Relaxed surfaces of W5C3B4 (P-6m2)

Miller indices refer to the conventional cell with roughly a = 2.9 Å, c = 16.2 Å. A slab's termination, or an adsorbate's site, needn't be the most stable one. Unless it was free, the lattice is the bulk crystal's, which may come from another functional.

A (10-10) slab (20 B, 15 C and 25 W atoms), relaxed in r2SCAN with the first 24 atoms held:
60
Lattice="2.9175 0 0 0 16.2311 0 0 0 25.6888" pbc="T T F"
B 1.459 1.624 10.739
W 1.459 3.859 10.739
W 1.459 6.698 10.739
W 1.459 9.533 10.739
W 1.459 12.372 10.739
B 1.459 14.607 10.739
W 1.459 0 12.423
B 1.459 2.238 12.423
C 1.459 5.275 12.423
C 1.459 8.116 12.423
C 1.459 10.956 12.423
B 1.459 13.993 12.423
B 0 1.624 13.266
W 0 3.859 13.266
W 0 6.698 13.266
W 0 9.533 13.266
W 0 12.372 13.266
B 0 14.607 13.266
W 0 0 14.95
B 0 2.238 14.95
C 0 5.275 14.95
C 0 8.116 14.95
C 0 10.956 14.95
B 0 13.993 14.95
W 1.459 0 7.57
B 1.459 2.258 7.621
C 1.459 5.271 7.6
C 1.459 8.116 7.571
C 1.459 10.96 7.6
B 1.459 13.973 7.621
B 0 1.63 8.085
B 0 14.601 8.085
W 0 3.937 8.182
W 0 6.727 8.204
W 0 9.505 8.204
W 0 12.294 8.182
W 0 0 9.896
B 0 2.267 9.922
C 0 5.272 9.912
C 0 8.116 9.911
C 0 10.959 9.912
B 0 13.964 9.922
B 1.459 1.604 15.791
W 1.459 3.877 15.785
W 1.459 6.709 15.781
W 1.459 9.522 15.781
W 1.459 12.354 15.785
B 1.459 14.627 15.791
W 1.459 0 17.488
C 1.459 5.315 17.454
C 1.459 8.116 17.463
C 1.459 10.916 17.454
B 1.459 2.275 17.627
B 1.459 13.956 17.627
B 0 1.615 18.121
B 0 14.617 18.121
W 0 3.904 18.186
W 0 12.327 18.186
W 0 6.713 18.258
W 0 9.518 18.258

A (10-11) slab (20 B, 15 C and 25 W atoms), relaxed in r2SCAN with the first 23 atoms held:
60
Lattice="2.9175 0 0 1.4588 16.4265 0 0 0 27.3691" pbc="T T F"
C 1.459 7.112 11.459
W 2.918 2.777 11.637
C 1.459 9.918 11.896
W 2.918 5.582 12.073
B 1.459 12.92 12.363
W 2.918 8.383 12.509
W 1.459 15.131 12.707
W 2.918 11.188 12.946
B 2.918 0.916 13.052
B 2.918 13.396 13.29
C 2.918 3.917 13.519
B 1.459 0.18 13.789
C 2.918 6.723 13.956
W 1.459 2.388 14.133
C 2.918 9.53 14.393
W 1.459 5.193 14.57
B 2.918 12.531 14.86
W 1.459 7.995 15.006
W 2.918 14.742 15.204
W 1.459 10.8 15.443
B 1.459 0.527 15.548
B 1.459 13.008 15.786
C 1.459 3.529 16.015
B 1.459 13.523 7.561
W 1.459 15.835 7.903
W 2.918 11.918 8.056
B 2.918 14.11 8.159
B 2.918 1.649 8.296
B 1.459 0.956 8.645
C 2.918 4.657 8.745
W 1.459 3.241 9.109
C 2.918 7.497 9.195
C 2.918 10.362 9.423
W 1.459 6.009 9.574
B 2.918 13.257 9.886
W 1.459 8.782 9.977
W 2.918 15.511 10.2
W 1.459 11.562 10.492
B 1.459 1.328 10.578
B 1.459 13.783 10.791
C 1.459 4.303 11.027
B 2.918 0.57 11.277
B 1.459 16.195 16.277
C 1.459 6.327 16.432
W 2.918 2.028 16.631
C 1.459 9.163 16.859
W 2.918 4.822 17.051
W 2.918 7.594 17.463
B 1.459 12.074 17.494
W 1.459 14.376 17.715
W 2.918 10.347 17.951
B 2.918 12.697 18.028
B 2.918 0.156 18.215
C 2.918 3.21 18.51
B 2.918 15.861 18.616
C 2.918 5.971 18.924
W 1.459 1.68 18.993
C 2.918 8.715 19.283
W 1.459 4.488 19.499
W 1.459 7.325 19.832

A (20-21) slab (36 B, 27 C and 45 W atoms), relaxed in r2SCAN with the first 42 atoms held:
108
Lattice="2.9175 0 0 1.4588 32.5603 0 0 0 26.5692" pbc="T T F"
B 2.918 29.872 11.149
W 1.459 19.703 11.202
W 2.918 32.103 11.322
W 1.459 22.533 11.422
B 1.459 1.774 11.496
W 1.459 25.36 11.642
C 1.459 4.802 11.732
W 1.459 28.19 11.862
C 1.459 7.634 11.952
B 1.459 30.418 12.036
C 1.459 10.465 12.172
B 2.918 1.097 12.288
B 1.459 13.493 12.408
W 2.918 3.325 12.461
W 1.459 15.725 12.582
W 2.918 6.155 12.682
B 1.459 17.956 12.755
W 2.918 8.982 12.902
C 1.459 20.984 12.991
W 2.918 11.812 13.122
C 1.459 23.816 13.211
B 2.918 14.04 13.295
C 1.459 26.647 13.432
B 2.918 17.279 13.547
W 2.918 19.507 13.721
B 1.459 29.676 13.668
W 1.459 31.907 13.841
W 2.918 22.337 13.941
B 2.918 1.578 14.015
W 2.918 25.164 14.161
C 2.918 4.606 14.251
W 2.918 27.994 14.381
C 2.918 7.438 14.471
B 2.918 30.222 14.555
C 2.918 10.269 14.691
B 1.459 0.901 14.807
B 2.918 13.297 14.927
W 1.459 3.129 14.98
W 2.918 15.529 15.101
W 1.459 5.959 15.201
B 2.918 17.76 15.274
W 1.459 8.785 15.421
B 1.459 13.73 7.572
W 1.459 16.05 7.733
B 1.459 18.312 7.957
B 2.918 14.356 8.141
W 2.918 12.164 8.187
C 1.459 21.339 8.179
B 2.918 17.648 8.359
C 1.459 24.185 8.377
W 2.918 19.96 8.647
C 1.459 27.024 8.628
W 2.918 22.75 8.897
B 1.459 30.029 8.873
W 1.459 32.288 8.992
W 2.918 25.524 9.115
B 2.918 1.973 9.219
W 2.918 28.312 9.311
C 2.918 4.989 9.436
B 2.918 30.623 9.384
B 1.459 1.309 9.635
C 2.918 7.851 9.665
C 2.918 10.722 9.672
W 1.459 3.606 9.918
B 2.918 13.639 9.913
W 2.918 15.907 10.056
W 1.459 6.395 10.159
W 1.459 9.187 10.346
B 2.918 18.173 10.259
C 2.918 21.173 10.482
W 1.459 11.997 10.648
C 2.918 24.008 10.706
B 1.459 14.233 10.775
C 2.918 26.848 10.933
B 1.459 17.472 11.013
C 2.918 20.791 15.494
W 1.459 11.601 15.634
C 2.918 23.61 15.711
B 1.459 13.867 15.815
C 2.918 26.472 15.919
B 1.459 17.063 16.061
W 1.459 19.335 16.235
B 2.918 29.42 16.326
W 1.459 22.156 16.441
W 2.918 31.727 16.369
W 1.459 24.951 16.641
B 1.459 1.406 16.691
C 1.459 4.44 16.753
B 1.459 30.079 16.818
W 1.459 27.733 16.92
C 1.459 7.242 16.983
B 2.918 0.711 17.152
C 1.459 10.039 17.194
W 2.918 2.979 17.384
B 1.459 13.058 17.597
W 1.459 15.34 17.634
W 2.918 5.779 17.662
W 2.918 8.58 17.882
B 1.459 17.596 17.95
W 2.918 11.393 18.024
C 1.459 20.66 18.018
B 2.918 13.681 18.137
C 1.459 23.444 18.223
B 2.918 16.904 18.4
C 1.459 26.207 18.37
W 2.918 19.173 18.616
W 2.918 22.01 18.908
W 2.918 24.86 19.025

A (10-12) slab (20 B, 15 C and 25 W atoms), relaxed in r2SCAN with the first 22 atoms held:
60
Lattice="2.9175 0 0 0 16.9995 0 0 0 26.521" pbc="T T F"
B 1.459 0.384 11.292
C 0 9.459 11.471
W 1.459 7.85 11.852
B 0 16.548 11.914
C 1.459 3.284 12.195
B 0 12.359 12.374
W 0 1.682 12.578
W 1.459 10.561 12.696
C 1.459 5.996 13.039
W 0 14.496 13.039
W 0 4.392 13.422
B 1.459 12.695 13.36
B 0 16.633 13.704
C 1.459 8.708 13.883
W 0 7.099 14.265
B 1.459 15.797 14.326
C 0 2.533 14.607
B 1.459 11.608 14.786
W 1.459 0.931 14.99
W 0 9.81 15.109
C 0 5.245 15.452
W 1.459 13.745 15.452
C 1.459 4.612 7.578
B 0 13.672 7.735
W 0 3.249 7.849
W 1.459 12.031 7.978
W 0 16.016 8.3
C 1.459 7.431 8.447
B 1.459 14.216 8.384
W 0 5.924 8.604
B 0 1.134 8.837
C 1.459 10.262 9.071
W 0 8.613 9.405
B 1.459 0.301 9.463
C 0 4.015 9.795
B 1.459 13.083 9.964
W 1.459 2.423 10.193
W 0 11.299 10.321
C 0 6.745 10.637
W 1.459 15.271 10.609
B 0 13.457 10.939
W 1.459 5.146 11.015
W 1.459 3.643 15.827
B 0 11.955 15.782
B 1.459 15.917 16.112
C 0 7.991 16.275
W 1.459 6.343 16.643
B 0 15.065 16.727
C 1.459 1.796 17.074
B 0 10.798 17.349
W 0 0.199 17.391
W 1.459 8.999 17.531
C 1.459 4.526 17.846
W 0 13.045 17.869
B 1.459 11.308 17.995
W 0 2.983 18.189
B 0 15.209 18.508
C 1.459 7.193 18.603
B 1.459 14.552 18.687
W 0 5.726 18.955

A (20-23) slab (36 B, 27 C and 45 W atoms), relaxed in r2SCAN with the first 48 atoms held:
108
Lattice="2.9175 0 0 1.4588 33.3353 0 0 0 27.4339" pbc="T T F"
W 2.918 4.99 11.452
B 1.459 16.43 11.529
C 2.918 20.177 11.539
W 2.918 27.471 11.512
C 1.459 9.328 11.6
W 1.459 31.42 11.57
W 1.459 18.606 12.037
B 2.918 29.647 12.02
B 2.918 0.264 12.078
W 2.918 7.751 12.097
C 2.918 22.943 12.185
B 1.459 12.286 12.291
W 2.918 10.516 12.742
W 1.459 21.371 12.683
C 2.918 3.222 12.769
W 1.459 14.465 12.8
C 2.918 25.709 12.83
B 2.918 32.811 12.759
W 1.459 1.651 13.267
B 2.918 12.692 13.251
B 1.459 16.645 13.309
W 1.459 24.132 13.327
C 2.918 5.988 13.415
B 2.918 28.666 13.521
W 1.459 4.416 13.913
B 2.918 15.856 13.989
C 1.459 19.603 13.999
W 1.459 26.896 13.973
W 2.918 30.846 14.03
C 2.918 8.754 14.061
W 2.918 18.032 14.497
B 1.459 29.072 14.481
B 2.918 33.025 14.539
W 1.459 7.177 14.557
C 1.459 22.368 14.645
B 2.918 11.711 14.751
W 2.918 20.796 15.143
C 1.459 2.648 15.23
W 1.459 9.941 15.203
B 1.459 32.236 15.22
W 2.918 13.891 15.26
C 1.459 25.134 15.291
W 2.918 1.077 15.728
B 1.459 12.117 15.711
B 2.918 16.07 15.769
W 2.918 23.557 15.788
C 1.459 5.413 15.875
B 1.459 28.092 15.982
B 1.459 13.191 7.562
W 2.918 11.559 7.955
W 1.459 15.501 8.065
B 2.918 13.753 8.172
B 1.459 17.714 8.619
B 2.918 29.643 8.773
B 2.918 16.997 8.918
W 1.459 28.001 9.132
C 2.918 9.856 9.198
C 1.459 20.69 9.292
W 2.918 31.915 9.283
B 1.459 30.179 9.427
W 2.918 19.249 9.551
W 1.459 8.359 9.72
B 1.459 0.776 9.831
B 2.918 12.789 9.856
C 1.459 23.495 9.957
B 2.918 0.055 10.149
W 2.918 21.982 10.222
W 1.459 11.071 10.337
W 2.918 15.033 10.332
C 1.459 26.34 10.375
C 1.459 3.741 10.574
W 2.918 2.28 10.798
B 1.459 13.261 10.787
W 2.918 24.72 10.83
C 1.459 6.625 10.95
B 2.918 17.235 10.878
B 1.459 29.202 11.065
W 2.918 3.854 16.36
B 1.459 15.263 16.436
C 2.918 19.046 16.445
W 2.918 26.268 16.444
C 1.459 8.206 16.494
W 1.459 30.297 16.502
B 2.918 28.595 16.679
W 2.918 6.595 16.982
W 1.459 17.503 16.96
C 2.918 21.843 17.063
B 1.459 32.457 17.179
B 1.459 11.066 17.348
B 2.918 31.708 17.523
W 1.459 20.285 17.561
C 2.918 2.135 17.684
W 2.918 9.309 17.671
W 1.459 13.354 17.744
C 2.918 24.493 17.714
B 2.918 11.652 17.926
W 1.459 0.581 18.072
W 1.459 23.062 18.176
C 2.918 4.862 18.319
B 1.459 15.53 18.419
B 2.918 14.781 18.736
W 1.459 3.336 18.773
C 2.918 7.577 18.879
C 1.459 18.582 18.924
W 1.459 6.148 19.321
W 2.918 17.032 19.259
C 1.459 21.289 19.462
W 2.918 19.904 19.909
